Relaxed structures from a DFT study of a free-standing 0.93 nm diameter [100] nanowire of RuSi (Pm-3m); 16 atoms per repeat

They can include metastable forms, forms that only their symmetry keeps from distorting, and reference structures, such as a clean host or a free molecule. Many lattices were held, and may come from another functional.

A wire (8 Ru and 8 Si atoms), relaxed in PBEsol:
16
Lattice="2.9158 0 0 0 19.7 0 0 -9.85 17.0607" pbc="T F F"
Ru 0 4.925 4.377
Si 1.458 3.469 5.58
Si 1.458 6.381 5.58
Ru 0 2.127 7.052
Ru 0 4.925 7.147
Ru 0 7.723 7.052
Si 1.458 0.866 8.53
Si 1.458 3.466 8.53
Si 1.458 6.384 8.53
Si 1.458 8.984 8.53
Ru 0 4.925 9.914
Ru 0 2.127 10.009
Ru 0 7.723 10.009
Si 1.458 3.469 11.481
Si 1.458 6.381 11.481
Ru 0 4.925 12.683

A wire (8 Ru and 8 Si atoms), relaxed in r2SCAN:
16
Lattice="2.9158 0 0 0 19.7 0 0 -9.85 17.0607" pbc="T F F"
Ru 0 4.925 4.351
Si 1.458 3.493 5.584
Si 1.458 6.357 5.584
Ru 0 2.119 7.048
Ru 0 7.731 7.048
Ru 0 4.925 7.143
Si 1.458 0.862 8.53
Si 1.458 3.459 8.53
Si 1.458 6.391 8.53
Si 1.458 8.988 8.53
Ru 0 4.925 9.917
Ru 0 2.119 10.013
Ru 0 7.731 10.013
Si 1.458 3.493 11.477
Si 1.458 6.357 11.477
Ru 0 4.925 12.709

A wire (8 Ru and 8 Si atoms, net moment 0.6 μB), relaxed in r2SCAN:
16
Lattice="2.9158 0 0 0 19.7 0 0 -9.85 17.0607" pbc="T F F"
Ru 0 4.925 4.351
Si 1.458 3.493 5.584
Si 1.458 6.357 5.584
Ru 0 2.119 7.048
Ru 0 7.731 7.048
Ru 0 4.925 7.143
Si 1.458 0.862 8.53
Si 1.458 3.459 8.53
Si 1.458 6.391 8.53
Si 1.458 8.988 8.53
Ru 0 4.925 9.917
Ru 0 2.119 10.013
Ru 0 7.731 10.013
Si 1.458 3.493 11.477
Si 1.458 6.357 11.477
Ru 0 4.925 12.709
